Relaxed structures from a DFT study of these cases:
- the reaction [C2H3O2]* + MoF6 → F* + [C2H3O2]MoF5 at a full inhibitor layer of acetic acid (bound by AcOH + OH* → C2H3O2* + H2O; 3.4 per nm²), less one molecule per cell, on amorphous SiO2 with 4.1 OH per nm²
- MoF6 adsorbed on a full inhibitor layer of acetic acid (bound by AcOH + OH* → C2H3O2* + H2O; 3.4 per nm²), less one molecule per cell, on amorphous SiO2 with 4.1 OH per nm²
- the reaction O-H* + MoF6 → O-MoF5* + HF at a full inhibitor layer of acetic acid (bound by AcOH + OH* → C2H3O2* + H2O; 3.4 per nm²), less one molecule per cell, on amorphous SiO2 with 4.1 OH per nm²
- the reaction MoF6 → MoF5* + F* at a full inhibitor layer of acetic acid (bound by AcOH + OH* → C2H3O2* + H2O; 3.4 per nm²), less one molecule per cell, on amorphous SiO2 with 4.1 OH per nm²
- the reaction MoF6 → MoF5* + F* at a full inhibitor layer of acetic acid (bound by AcOH + OH* → C2H3O2* + H2O; 3.4 per nm²) on amorphous SiO2 with 4.1 OH per nm²
- the reaction O-H* + MoF6 → O-MoF5* + HF at a full inhibitor layer of acetic acid (bound by AcOH + OH* → C2H3O2* + H2O; 3.4 per nm²) on amorphous SiO2 with 4.1 OH per nm²
- the reaction [C2H3O2]* + MoF6 → F* + [C2H3O2]MoF5 at a full inhibitor layer of acetic acid (bound by AcOH + OH* → C2H3O2* + H2O; 3.4 per nm²) on amorphous SiO2 with 4.1 OH per nm²
- MoF6 adsorbed on a full inhibitor layer of acetic acid (bound by AcOH + OH* → C2H3O2* + H2O; 3.4 per nm²) on amorphous SiO2 with 4.1 OH per nm²

They can include metastable forms and reference structures, such as a clean host or a free molecule. Learned potentials proposed many of the starting structures, and made any amorphous part.

A slab (C10F6H22MoO65Si29), relaxed in r2SCAN+rVV10 with the first 34 atoms held:
133
Lattice="12.0481 0 0 -0.1842 12.0409 0 0 0 30" pbc="T T F"
H 6.495 8.504 6
H 1.397 2.37 6.221
H 5.891 4.253 6.189
H 11.44 11.547 6.235
O 0.269 11.591 6.618
O 0.771 2.226 6.933
O 8.161 3.645 7.092
H 10.633 4.226 7.212
Si 6.606 3.958 7.436
Si 6.571 8.685 7.449
Si 0.771 0.764 7.654
O 7.192 10.182 7.744
H 2.94 4.14 7.884
Si 9.444 3.98 8.027
O 5.941 2.668 8.148
O 7.549 7.546 8.092
O 5.076 8.57 8.086
O 2.237 0.405 8.21
O 6.488 5.182 8.481
O 9.145 0.083 8.704
O 11.695 0.874 8.784
O 9.067 5.368 8.81
O 3.884 10.753 8.875
O 9.703 2.679 8.951
Si 7.654 6.183 8.968
Si 7.948 10.878 9.001
Si 3.326 0.06 9.346
Si 10.2 1.178 9.301
Si 4.285 9.267 9.312
O 8.806 9.659 9.647
O 2.968 8.441 9.835
O 6.863 11.426 10.101
O 5.329 9.28 10.562
O 2.308 11.819 10.685
Si 3.002 4.294 9.328
O 3.001 5.888 9.477
O 4.474 1.162 9.657
Si 5.353 2.518 9.656
O 4.374 3.747 9.989
O 1.791 3.562 10.118
O 7.304 6.456 10.519
Si 2.838 7.025 10.584
O 6.545 2.642 10.759
O 10.338 1.104 10.908
Si 9.199 9.478 11.216
O 1.4 6.793 11.296
O 10.683 9.998 11.491
O 11.744 3.284 11.568
O 4.127 7.042 11.589
Si 1.318 3.31 11.653
O 9.002 7.964 11.737
Si 7.104 11.485 11.713
O 9.05 3.178 11.762
Si 10.466 2.372 11.923
Si 4.965 8.41 11.925
Si 7.604 2.461 11.961
Si 7.661 7.085 11.953
Si 1.998 0.288 12.135
O 7.911 0.88 12.073
O 8.183 10.368 12.091
O 1.968 1.92 12.205
O 0.307 11.811 12.3
O 6.401 7.949 12.527
O 1.768 4.58 12.578
Si 1.219 6.105 12.772
Si 11.416 10.617 12.793
O 5.877 11.27 12.75
O 4.007 9.251 12.908
O 7.968 5.924 13.031
O 2.766 11.603 13.22
O 10.737 1.836 13.421
O 7.051 2.868 13.438
O 11.753 6.069 13.38
O 0.215 9.373 13.372
O 1.955 7.235 13.693
O 10.329 11.264 13.842
Si 3.35 10.294 13.972
H 5.741 4.762 14.133
H 4.854 6.29 14.235
Si 10.229 0.71 14.446
Si 1.153 8.491 14.36
Si 5.888 11.383 14.391
Si 8.58 5.697 14.497
O 9.183 4.216 14.613
O 6.128 0.887 14.807
O 8.701 1.103 14.806
Si 7.326 1.954 14.763
C 5.219 5.434 14.809
Si 11.312 6.5 14.896
O 9.722 6.792 14.861
O 2.265 9.522 14.897
O 7.158 10.484 14.936
O 4.526 10.768 14.962
O 0.971 0.289 15.205
H 4.346 4.956 15.252
O 1.568 4.85 15.365
O 0.096 7.807 15.398
H 9.402 3.887 15.516
O 7.428 5.983 15.653
H 9.406 9.538 15.74
O 10.954 0.762 15.934
C 6.125 5.942 15.871
O 11.518 5.292 16.006
C 0.193 0.37 16.122
O 7.111 2.877 16.106
C 0.654 4.634 16.121
F 3.478 7.192 16.214
C 7.594 10.546 16.233
H 8.178 8.526 16.473
C 8.636 9.517 16.512
O 5.778 6.357 16.975
O 7.159 11.351 17.013
O 9.099 3.242 17.079
H 11.806 3.028 17.173
H 1.562 3.074 17.233
C 7.9 3.093 17.183
C 0.646 3.659 17.245
C 0.489 0.033 17.544
H 9.062 9.68 17.498
F 3.742 4.956 17.559
H 1.379 12.026 17.7
H -0.126 11.091 17.754
F 1.959 6.491 17.903
F 4.722 8.36 17.89
Mo 3.796 6.769 17.993
H 0.018 0.742 18.223
H 0.569 4.212 18.183
C 7.126 3.159 18.45
H 6.344 3.916 18.36
H 6.628 2.2 18.606
H 7.784 3.391 19.282
F 4.956 6.107 19.269
F 3.136 7.626 19.492

A slab (C10F6H22MoO65Si29), relaxed in r2SCAN+rVV10 with the first 34 atoms held:
133
Lattice="12.0481 0 0 -0.1842 12.0409 0 0 0 30" pbc="T T F"
H 6.495 8.504 6
H 1.397 2.37 6.221
H 5.891 4.253 6.189
H 11.44 11.547 6.235
O 0.269 11.591 6.618
O 0.771 2.226 6.933
O 8.161 3.645 7.092
H 10.633 4.226 7.212
Si 6.606 3.958 7.436
Si 6.571 8.685 7.449
Si 0.771 0.764 7.654
O 7.192 10.182 7.744
H 2.94 4.14 7.884
Si 9.444 3.98 8.027
O 5.941 2.668 8.148
O 7.549 7.546 8.092
O 5.076 8.57 8.086
O 2.237 0.405 8.21
O 6.488 5.182 8.481
O 9.145 0.083 8.704
O 11.695 0.874 8.784
O 9.067 5.368 8.81
O 3.884 10.753 8.875
O 9.703 2.679 8.951
Si 7.654 6.183 8.968
Si 7.948 10.878 9.001
Si 3.326 0.06 9.346
Si 10.2 1.178 9.301
Si 4.285 9.267 9.312
O 8.806 9.659 9.647
O 2.968 8.441 9.835
O 6.863 11.426 10.101
O 5.329 9.28 10.562
O 2.308 11.819 10.685
Si 3.001 4.297 9.33
O 2.994 5.891 9.479
O 4.473 1.164 9.659
Si 5.353 2.52 9.658
O 4.374 3.75 9.988
O 1.794 3.574 10.134
O 7.302 6.461 10.517
Si 2.838 7.026 10.588
O 6.538 2.647 10.771
O 10.336 1.104 10.908
Si 9.205 9.477 11.213
O 1.406 6.79 11.314
O 10.693 9.993 11.477
O 11.742 3.28 11.569
O 4.133 7.039 11.586
Si 1.315 3.31 11.665
O 9.008 7.965 11.734
Si 7.107 11.479 11.713
O 9.045 3.175 11.772
Si 10.463 2.37 11.925
Si 4.969 8.409 11.923
Si 7.6 2.457 11.972
Si 7.666 7.087 11.951
Si 2.004 0.29 12.136
O 7.906 0.877 12.069
O 8.197 10.373 12.089
O 1.973 1.922 12.213
O 0.312 11.818 12.293
O 6.406 7.954 12.524
O 1.746 4.574 12.611
Si 1.207 6.105 12.788
Si 11.43 10.614 12.774
O 5.882 11.252 12.75
O 4 9.242 12.903
O 7.975 5.923 13.021
O 2.766 11.598 13.225
O 0.239 9.373 13.347
O 10.74 1.832 13.422
O 11.737 6.08 13.394
O 7.057 2.848 13.458
O 1.95 7.221 13.72
O 10.348 11.252 13.83
H 5.73 4.733 13.912
Si 3.352 10.286 13.971
H 4.987 6.32 14.078
Si 10.241 0.694 14.437
Si 1.146 8.492 14.36
Si 5.898 11.358 14.392
Si 8.543 5.714 14.51
O 9.157 4.243 14.644
C 5.211 5.39 14.607
O 6.132 0.861 14.814
O 8.705 1.051 14.784
Si 7.338 1.921 14.774
H 4.273 4.955 14.945
Si 11.274 6.524 14.9
O 9.684 6.816 14.873
O 2.273 9.505 14.902
O 7.178 10.464 14.925
O 4.534 10.742 14.959
O 0.979 0.266 15.217
O 0.067 7.831 15.39
H 9.37 3.898 15.548
O 1.564 4.925 15.474
O 7.338 6.008 15.613
H 9.576 9.827 15.701
C 6.061 5.728 15.781
O 10.96 0.754 15.927
O 11.479 5.328 16.025
C 0.198 0.374 16.129
O 7.217 2.797 16.153
C 0.622 4.7 16.196
C 7.647 10.558 16.207
H 8.474 8.615 16.317
C 8.8 9.647 16.446
O 5.545 5.796 16.894
O 9.257 3.12 17.02
O 7.155 11.312 17.006
C 8.103 2.796 17.194
H 11.763 3.111 17.265
C 0.598 3.747 17.339
H 1.517 3.17 17.36
H 9.176 9.787 17.454
C 0.493 0.088 17.563
H 1.565 0.023 17.718
H -0.149 11.169 17.817
F 6.981 7.642 17.879
H 0.04 0.837 18.212
F 7.698 5.362 18.22
H 0.495 4.315 18.267
H 7.344 1.279 18.408
C 7.506 2.36 18.475
H 6.533 2.829 18.614
F 4.597 7.02 18.805
Mo 6.289 6.315 18.98
F 5.298 4.749 19.086
H 8.171 2.594 19.3
F 6.416 7.715 20.178
F 7.03 5.537 20.488

A slab (C10F6H22MoO65Si29), relaxed in r2SCAN+rVV10 with the first 34 atoms held:
133
Lattice="12.0481 0 0 -0.1842 12.0409 0 0 0 30" pbc="T T F"
H 6.495 8.504 6
H 1.397 2.37 6.221
H 5.891 4.253 6.189
H 11.44 11.547 6.235
O 0.269 11.591 6.618
O 0.771 2.226 6.933
O 8.161 3.645 7.092
H 10.633 4.226 7.212
Si 6.606 3.958 7.436
Si 6.571 8.685 7.449
Si 0.771 0.764 7.654
O 7.192 10.182 7.744
H 2.94 4.14 7.884
Si 9.444 3.98 8.027
O 5.941 2.668 8.148
O 7.549 7.546 8.092
O 5.076 8.57 8.086
O 2.237 0.405 8.21
O 6.488 5.182 8.481
O 9.145 0.083 8.704
O 11.695 0.874 8.784
O 9.067 5.368 8.81
O 3.884 10.753 8.875
O 9.703 2.679 8.951
Si 7.654 6.183 8.968
Si 7.948 10.878 9.001
Si 3.326 0.06 9.346
Si 10.2 1.178 9.301
Si 4.285 9.267 9.312
O 8.806 9.659 9.647
O 2.968 8.441 9.835
O 6.863 11.426 10.101
O 5.329 9.28 10.562
O 2.308 11.819 10.685
Si 3.006 4.297 9.329
O 3.007 5.892 9.47
O 4.473 1.163 9.659
Si 5.354 2.518 9.656
O 4.376 3.747 9.989
O 1.797 3.58 10.138
O 7.305 6.458 10.518
Si 2.845 7.023 10.581
O 6.544 2.64 10.761
O 10.34 1.105 10.908
Si 9.199 9.475 11.215
O 1.41 6.777 11.299
O 10.684 9.998 11.487
O 11.747 3.281 11.575
O 4.134 7.039 11.584
Si 1.32 3.311 11.667
O 9.007 7.963 11.735
Si 7.107 11.483 11.712
O 9.05 3.177 11.764
Si 10.466 2.372 11.924
Si 4.973 8.405 11.922
Si 7.605 2.46 11.963
Si 7.667 7.08 11.956
Si 2 0.287 12.135
O 7.911 0.879 12.073
O 8.189 10.37 12.091
O 1.973 1.919 12.212
O 0.309 11.814 12.301
O 6.409 7.955 12.522
O 1.759 4.57 12.618
O 5.878 11.264 12.747
Si 1.22 6.102 12.777
Si 11.418 10.617 12.785
O 4.007 9.243 12.905
O 7.975 5.923 13.03
O 2.765 11.597 13.222
O 10.735 1.832 13.422
O 7.054 2.859 13.442
O 11.757 6.067 13.392
O 0.224 9.374 13.361
O 1.957 7.228 13.701
O 10.337 11.257 13.844
H 5.68 4.788 14.037
Si 3.353 10.287 13.966
H 5.077 6.423 14.238
Si 10.23 0.704 14.443
Si 1.15 8.49 14.353
Si 5.891 11.375 14.386
Si 8.544 5.721 14.525
O 9.174 4.243 14.625
O 6.131 0.875 14.81
O 8.702 1.082 14.806
Si 7.331 1.943 14.762
C 5.22 5.47 14.752
Si 11.287 6.513 14.893
O 9.707 6.821 14.854
O 2.272 9.508 14.898
O 7.162 10.476 14.93
O 4.53 10.753 14.96
H 4.253 5.096 15.079
O 0.975 0.273 15.212
O 0.093 7.812 15.396
H 9.381 3.915 15.529
O 1.58 4.941 15.555
O 7.407 6.014 15.663
H 9.438 9.591 15.74
O 10.958 0.761 15.932
C 6.106 5.692 15.934
O 11.469 5.307 16.015
C 0.193 0.367 16.125
O 7.138 2.845 16.117
C 0.604 4.683 16.218
C 7.589 10.527 16.227
H 8.232 8.518 16.41
F 3.22 7.193 16.488
C 8.655 9.521 16.496
O 7.128 11.306 17.021
O 9.121 3.222 17.092
O 5.752 5.657 17.081
C 7.933 3.003 17.2
H 11.691 3.07 17.213
H 1.443 3.092 17.343
C 0.535 3.688 17.325
H 9.057 9.665 17.495
C 0.488 0.041 17.552
H 1.562 0.007 17.71
H -0.113 11.093 17.762
F 2.344 9.119 17.968
F 1.147 6.87 18.052
H 0.003 0.747 18.224
H 0.427 4.227 18.269
Mo 2.896 7.396 18.27
H 6.739 1.91 18.542
C 7.181 2.907 18.476
H 6.365 3.631 18.455
F 4.611 7.95 18.53
F 3.305 5.651 18.608
H 7.84 3.092 19.318
F 2.582 7.651 20.061

A slab (C10H22O65Si29), relaxed in r2SCAN+rVV10 with the first 34 atoms held:
126
Lattice="12.0481 0 0 -0.1842 12.0409 0 0 0 27.5" pbc="T T F"
H 6.495 8.504 6
H 1.397 2.37 6.221
H 5.891 4.253 6.189
H 11.44 11.547 6.235
O 0.269 11.591 6.618
O 0.771 2.226 6.933
O 8.161 3.645 7.092
H 10.633 4.226 7.212
Si 6.606 3.958 7.436
Si 6.571 8.685 7.449
Si 0.771 0.764 7.654
O 7.192 10.182 7.743
H 2.94 4.14 7.884
Si 9.444 3.98 8.027
O 5.941 2.668 8.148
O 7.549 7.546 8.092
O 5.076 8.57 8.086
O 2.237 0.405 8.21
O 6.488 5.182 8.481
O 9.145 0.083 8.704
O 11.695 0.874 8.784
O 9.067 5.368 8.81
O 3.884 10.753 8.875
O 9.703 2.679 8.951
Si 7.654 6.183 8.968
Si 7.948 10.878 9
Si 3.326 0.06 9.347
Si 10.2 1.178 9.301
Si 4.285 9.267 9.312
O 8.806 9.659 9.647
O 2.968 8.441 9.835
O 6.863 11.426 10.101
O 5.329 9.28 10.562
O 2.308 11.819 10.685
Si 3.002 4.295 9.329
O 2.995 5.889 9.476
O 4.473 1.164 9.66
Si 5.353 2.52 9.656
O 4.374 3.749 9.989
O 1.795 3.568 10.133
O 7.305 6.457 10.519
Si 2.842 7.025 10.584
O 6.542 2.644 10.763
O 10.338 1.104 10.908
Si 9.199 9.473 11.215
O 1.409 6.789 11.308
O 10.687 9.989 11.486
O 11.745 3.28 11.574
O 4.133 7.038 11.584
Si 1.319 3.308 11.664
O 9.004 7.962 11.738
Si 7.108 11.483 11.711
O 9.049 3.177 11.766
Si 10.465 2.371 11.924
Si 4.971 8.405 11.922
Si 7.602 2.463 11.965
Si 7.663 7.078 11.959
Si 1.998 0.286 12.134
O 7.908 0.881 12.072
O 8.193 10.373 12.091
O 1.971 1.918 12.216
O 0.306 11.815 12.296
O 6.407 7.958 12.523
O 1.759 4.571 12.607
O 5.878 11.263 12.746
Si 1.22 6.101 12.781
Si 11.424 10.611 12.781
O 4.005 9.244 12.904
O 7.964 5.923 13.036
O 2.757 11.593 13.225
O 10.738 1.827 13.42
O 7.056 2.86 13.447
O 11.753 6.071 13.387
O 0.24 9.375 13.355
O 1.958 7.221 13.714
O 10.343 11.248 13.842
Si 3.35 10.284 13.968
H 5.604 4.799 14.086
H 5.117 6.468 14.31
Si 10.232 0.695 14.436
Si 1.153 8.487 14.357
Si 5.888 11.376 14.385
Si 8.542 5.716 14.528
O 9.19 4.243 14.611
O 6.129 0.875 14.81
O 8.701 1.066 14.792
Si 7.336 1.936 14.761
C 5.201 5.504 14.815
Si 11.282 6.519 14.886
O 9.701 6.822 14.853
O 2.278 9.5 14.906
O 7.158 10.476 14.933
O 4.527 10.757 14.958
O 0.975 0.265 15.224
H 4.219 5.183 15.154
O 0.082 7.818 15.392
H 9.403 3.907 15.51
O 1.567 4.913 15.478
O 7.417 5.99 15.678
H 9.438 9.584 15.713
O 10.953 0.755 15.929
O 11.479 5.319 16.015
C 6.124 5.643 15.981
C 0.188 0.368 16.13
O 7.167 2.827 16.125
C 0.61 4.671 16.172
C 7.602 10.537 16.222
H 8.238 8.526 16.419
C 8.669 9.528 16.485
O 7.158 11.324 17.017
O 9.17 3.19 17.066
O 5.816 5.523 17.133
C 7.984 2.969 17.194
H 11.714 3.05 17.161
H 1.467 3.072 17.271
C 0.558 3.667 17.272
H 9.089 9.683 17.474
C 0.475 0.065 17.564
H 1.548 -0.001 17.722
H -0.166 11.143 17.804
H 0.019 0.808 18.217
H 0.457 4.192 18.225
H 6.782 1.879 18.536
C 7.259 2.86 18.484
H 6.472 3.617 18.495
H 7.944 3.004 19.314

A slab (C10H22O65Si29), relaxed in r2SCAN+rVV10 with the first 34 atoms held:
126
Lattice="12.0481 0 0 -0.1842 12.0409 0 0 0 27.5" pbc="T T F"
H 6.495 8.504 6
H 1.397 2.37 6.221
H 5.891 4.253 6.189
H 11.44 11.547 6.235
O 0.269 11.591 6.618
O 0.771 2.226 6.933
O 8.161 3.645 7.092
H 10.633 4.226 7.212
Si 6.606 3.958 7.436
Si 6.571 8.685 7.449
Si 0.771 0.764 7.654
O 7.192 10.182 7.743
H 2.94 4.14 7.884
Si 9.444 3.98 8.027
O 5.941 2.668 8.148
O 7.549 7.546 8.092
O 5.076 8.57 8.086
O 2.237 0.405 8.21
O 6.488 5.182 8.481
O 9.145 0.083 8.704
O 11.695 0.874 8.784
O 9.067 5.368 8.81
O 3.884 10.753 8.875
O 9.703 2.679 8.951
Si 7.654 6.183 8.968
Si 7.948 10.878 9
Si 3.326 0.06 9.347
Si 10.2 1.178 9.301
Si 4.285 9.267 9.312
O 8.806 9.659 9.647
O 2.968 8.441 9.835
O 6.863 11.426 10.101
O 5.329 9.28 10.562
O 2.308 11.819 10.685
Si 3.004 4.295 9.33
O 2.996 5.89 9.476
O 4.472 1.165 9.658
Si 5.354 2.52 9.656
O 4.376 3.75 9.989
O 1.797 3.568 10.134
O 7.306 6.461 10.515
Si 2.842 7.025 10.585
O 6.544 2.644 10.761
O 10.338 1.104 10.908
Si 9.2 9.481 11.215
O 1.406 6.789 11.304
O 10.686 10.001 11.487
O 11.746 3.279 11.574
O 4.133 7.038 11.585
Si 1.32 3.306 11.665
O 9.012 7.968 11.732
Si 7.103 11.487 11.713
O 9.05 3.178 11.762
Si 10.464 2.371 11.924
Si 4.974 8.403 11.927
Si 7.602 2.466 11.966
Si 7.674 7.083 11.95
Si 1.999 0.283 12.137
O 7.906 0.884 12.076
O 8.188 10.375 12.09
O 1.973 1.917 12.214
O 0.305 11.818 12.301
O 6.412 7.946 12.521
O 1.756 4.573 12.607
O 5.872 11.271 12.743
Si 1.212 6.102 12.775
Si 11.417 10.62 12.787
O 4.008 9.243 12.906
O 7.994 5.916 13.009
O 2.753 11.584 13.225
O 10.735 1.832 13.422
O 7.054 2.875 13.443
O 11.746 6.065 13.387
O 0.223 9.378 13.367
H 5.426 5.348 13.745
O 1.947 7.222 13.71
O 10.334 11.26 13.844
Si 3.355 10.279 13.974
Si 10.223 0.705 14.442
Si 1.144 8.489 14.36
Si 5.887 11.381 14.385
Si 8.541 5.693 14.509
O 9.201 4.227 14.609
C 5.071 5.609 14.745
H 4.106 6.105 14.686
O 6.127 0.886 14.802
O 8.699 1.097 14.807
Si 7.327 1.952 14.759
Si 11.279 6.509 14.89
O 9.695 6.797 14.867
O 2.273 9.499 14.905
O 7.171 10.495 14.912
O 4.524 10.772 14.96
O 0.974 0.28 15.229
H 4.977 4.67 15.295
C 6.07 6.485 15.423
O 0.077 7.81 15.394
H 9.428 3.896 15.503
O 1.578 4.911 15.5
O 7.315 5.893 15.566
H 9.407 9.541 15.704
O 10.948 0.757 15.933
O 5.871 7.573 15.878
O 11.481 5.303 16.012
C 0.18 0.36 16.132
O 7.109 2.846 16.123
C 0.61 4.653 16.172
C 7.578 10.514 16.216
H 8.176 8.514 16.418
C 8.639 9.502 16.476
O 7.105 11.275 17.02
H 11.687 3.027 17.134
O 9.102 3.23 17.084
H 1.439 3.011 17.229
C 7.897 3.121 17.173
C 0.542 3.626 17.251
H 9.063 9.655 17.465
C 0.455 0.017 17.559
H 1.342 11.962 17.72
H 11.836 11.101 17.775
H 0.015 0.756 18.228
H 0.462 4.132 18.215
H 6.379 4.097 18.27
C 7.117 3.307 18.427
H 6.568 2.389 18.644
H 7.778 3.563 19.25

A slab (C10F6H22MoO65Si29), relaxed in r2SCAN+rVV10 with the first 34 atoms held:
133
Lattice="12.0481 0 0 -0.1842 12.0409 0 0 0 30" pbc="T T F"
H 6.495 8.504 6
H 1.397 2.37 6.221
H 5.891 4.253 6.189
H 11.44 11.547 6.235
O 0.269 11.591 6.618
O 0.771 2.226 6.933
O 8.161 3.645 7.092
H 10.633 4.226 7.212
Si 6.606 3.958 7.436
Si 6.571 8.685 7.449
Si 0.771 0.764 7.654
O 7.192 10.182 7.744
H 2.94 4.14 7.884
Si 9.444 3.98 8.027
O 5.941 2.668 8.148
O 7.549 7.546 8.092
O 5.076 8.57 8.086
O 2.237 0.405 8.21
O 6.488 5.182 8.481
O 9.145 0.083 8.704
O 11.695 0.874 8.784
O 9.067 5.368 8.81
O 3.884 10.753 8.875
O 9.703 2.679 8.951
Si 7.654 6.183 8.968
Si 7.948 10.878 9.001
Si 3.326 0.06 9.346
Si 10.2 1.178 9.301
Si 4.285 9.267 9.312
O 8.806 9.659 9.647
O 2.968 8.441 9.835
O 6.863 11.426 10.101
O 5.329 9.28 10.562
O 2.308 11.819 10.685
Si 2.998 4.297 9.327
O 2.99 5.892 9.463
O 4.477 1.167 9.663
Si 5.358 2.527 9.671
O 4.37 3.754 9.984
O 1.791 3.577 10.137
O 7.328 6.388 10.547
Si 2.835 7.023 10.576
O 6.514 2.687 10.828
O 10.308 1.08 10.908
Si 9.201 9.466 11.212
O 1.4 6.79 11.292
O 10.709 9.927 11.468
O 11.731 3.254 11.556
O 4.123 7.033 11.578
Si 1.302 3.303 11.661
O 8.97 7.958 11.729
Si 7.105 11.482 11.71
O 9.054 3.179 11.762
Si 10.455 2.346 11.918
Si 4.945 8.411 11.916
Si 7.601 2.493 12.017
Si 7.641 7.067 11.971
Si 1.979 0.282 12.126
O 7.838 0.901 12.104
O 8.237 10.415 12.083
O 1.953 1.915 12.211
O 0.288 11.799 12.254
O 6.385 7.965 12.487
O 1.706 4.57 12.614
O 5.867 11.187 12.706
Si 1.189 6.11 12.763
Si 11.455 10.561 12.752
O 3.973 9.233 12.901
O 7.919 6.026 13.204
O 2.722 11.576 13.208
O 11.706 6.145 13.326
O 0.297 9.338 13.312
O 10.711 1.81 13.418
O 7.233 2.923 13.566
O 1.969 7.183 13.714
O 10.392 11.191 13.828
Si 3.328 10.284 13.966
H 4.393 6.457 14.249
Si 5.861 11.347 14.342
Si 10.268 0.628 14.421
Si 1.187 8.469 14.355
H 5.817 5.456 14.586
O 6.12 0.873 14.671
Si 8.25 6.543 14.715
O 9.712 7.217 14.652
O 8.725 0.941 14.764
Si 7.387 1.841 14.776
Si 11.207 6.646 14.798
O 2.279 9.495 14.918
O 7.171 10.523 14.909
O 4.483 10.817 14.928
C 5.144 6.204 15
O 1.058 0.346 15.169
O 7.146 7.634 15.197
C 5.802 7.478 15.448
O 0.116 7.818 15.392
O 1.266 4.907 15.513
O 11.019 0.723 15.888
O 8.296 5.416 15.905
O 11.154 5.38 15.871
H 4.606 5.787 15.851
H 9.187 9.484 15.936
O 5.216 8.363 15.994
C 0.269 0.384 16.079
C 0.252 4.683 16.127
O 7.262 2.514 16.279
C 7.37 10.594 16.255
C 8.673 10.045 16.71
H 6.71 3.744 16.793
H 11.28 3.033 16.998
H 9.278 10.901 17.024
O 6.562 11.134 16.971
C 0.085 3.678 17.21
H 1 3.102 17.31
F 6.457 4.524 17.349
F 9.365 7.224 17.276
C 0.564 0.043 17.501
C 7.573 1.715 17.469
O 8.64 1.225 17.58
H 8.506 9.426 17.588
H 1.636 0.059 17.675
F 8.988 3.883 17.669
H 0.011 11.07 17.683
Mo 8.5 5.66 17.78
H 5.506 1.498 17.875
F 7.096 6.848 17.855
H 11.906 4.195 18.145
H 0.03 0.705 18.182
C 6.431 1.7 18.412
F 10.046 5.692 18.805
H 6.349 2.679 18.89
H 6.613 0.933 19.158
F 7.76 5.176 19.404

A slab (C10F5H21MoO65Si29), relaxed in r2SCAN+rVV10 with the first 34 atoms held:
131
Lattice="12.0481 0 0 -0.1842 12.0409 0 0 0 30" pbc="T T F"
H 6.495 8.504 6
H 1.397 2.37 6.221
H 5.891 4.253 6.189
H 11.44 11.547 6.235
O 0.269 11.591 6.618
O 0.771 2.226 6.933
O 8.161 3.645 7.092
H 10.633 4.226 7.212
Si 6.606 3.958 7.436
Si 6.571 8.685 7.449
Si 0.771 0.764 7.654
O 7.192 10.182 7.744
H 2.94 4.14 7.884
Si 9.444 3.98 8.027
O 5.941 2.668 8.148
O 7.549 7.546 8.092
O 5.076 8.57 8.086
O 2.237 0.405 8.21
O 6.488 5.182 8.481
O 9.145 0.083 8.704
O 11.695 0.874 8.784
O 9.067 5.368 8.81
O 3.884 10.753 8.875
O 9.703 2.679 8.951
Si 7.654 6.183 8.968
Si 7.948 10.878 9.001
Si 3.326 0.06 9.346
Si 10.2 1.178 9.301
Si 4.285 9.267 9.312
O 8.806 9.659 9.647
O 2.968 8.441 9.835
O 6.863 11.426 10.101
O 5.329 9.28 10.562
O 2.308 11.819 10.685
Si 3.004 4.298 9.328
O 3.009 5.893 9.464
O 4.474 1.164 9.659
Si 5.355 2.521 9.662
O 4.373 3.749 9.989
O 1.793 3.587 10.138
O 7.317 6.431 10.528
Si 2.843 7.022 10.577
O 6.527 2.654 10.793
O 10.323 1.093 10.911
Si 9.211 9.481 11.212
O 1.403 6.778 11.283
O 10.7 9.992 11.488
O 11.743 3.26 11.569
O 4.132 7.035 11.58
O 9.046 3.181 11.745
Si 1.315 3.31 11.666
O 9.002 7.969 11.729
Si 7.105 11.475 11.71
Si 10.454 2.365 11.919
Si 4.957 8.413 11.922
Si 7.601 2.475 11.99
Si 7.662 7.088 11.952
Si 1.997 0.287 12.137
O 7.863 0.885 12.107
O 8.222 10.397 12.085
O 1.979 1.923 12.209
O 0.301 11.826 12.305
O 6.402 7.966 12.503
O 1.729 4.578 12.617
O 5.871 11.171 12.708
Si 1.195 6.116 12.763
Si 11.406 10.631 12.795
O 3.971 9.234 12.894
O 7.964 5.974 13.094
O 2.747 11.587 13.225
O 10.674 1.872 13.44
O 11.718 6.101 13.354
O 0.191 9.389 13.403
O 7.151 2.915 13.496
O 1.935 7.24 13.686
H 5.198 5.923 13.75
O 10.325 11.294 13.837
Si 3.342 10.276 13.973
Si 5.894 11.309 14.348
Si 1.14 8.494 14.368
Si 10.208 0.726 14.469
O 6.118 0.839 14.658
Si 8.28 6.223 14.662
Si 7.292 1.918 14.784
C 5.149 5.936 14.841
O 9.707 6.957 14.824
O 8.686 1.1 14.871
H 4.665 3.036 14.934
Si 11.257 6.542 14.858
O 2.253 9.517 14.909
O 7.203 10.471 14.891
O 4.517 10.767 14.942
H 4.104 5.906 15.143
O 1.036 0.563 15.171
H 5.679 5.057 15.206
O 7.165 7.209 15.315
C 5.792 7.181 15.365
O 0.103 7.785 15.41
O 8.362 4.805 15.47
O 1.497 4.985 15.482
O 5.214 8.126 15.813
H 9.421 9.708 15.802
O 10.983 0.755 15.929
O 11.371 5.276 15.928
H 3.77 1.91 15.971
C 4.432 2.777 15.962
C 0.255 0.491 16.088
C 0.533 4.691 16.149
O 6.905 2.723 16.175
C 7.509 10.58 16.225
H 3.897 3.61 16.425
C 8.701 9.776 16.616
F 9.484 3.028 16.677
C 5.626 2.465 16.808
H 8.363 8.763 16.842
O 6.852 11.273 16.955
H 11.714 3.047 17.178
H 1.459 3.16 17.277
C 0.523 3.712 17.267
Mo 8.467 4.432 17.319
C 0.594 0.094 17.485
F 6.705 4.995 17.474
F 8.732 6.267 17.451
H 9.144 10.207 17.511
H 1.668 0.135 17.64
H 0.07 11.106 17.635
O 5.609 2.091 17.926
H 0.061 0.712 18.207
H 0.401 4.253 18.208
F 9.919 4.596 18.452
F 7.898 3.295 18.629
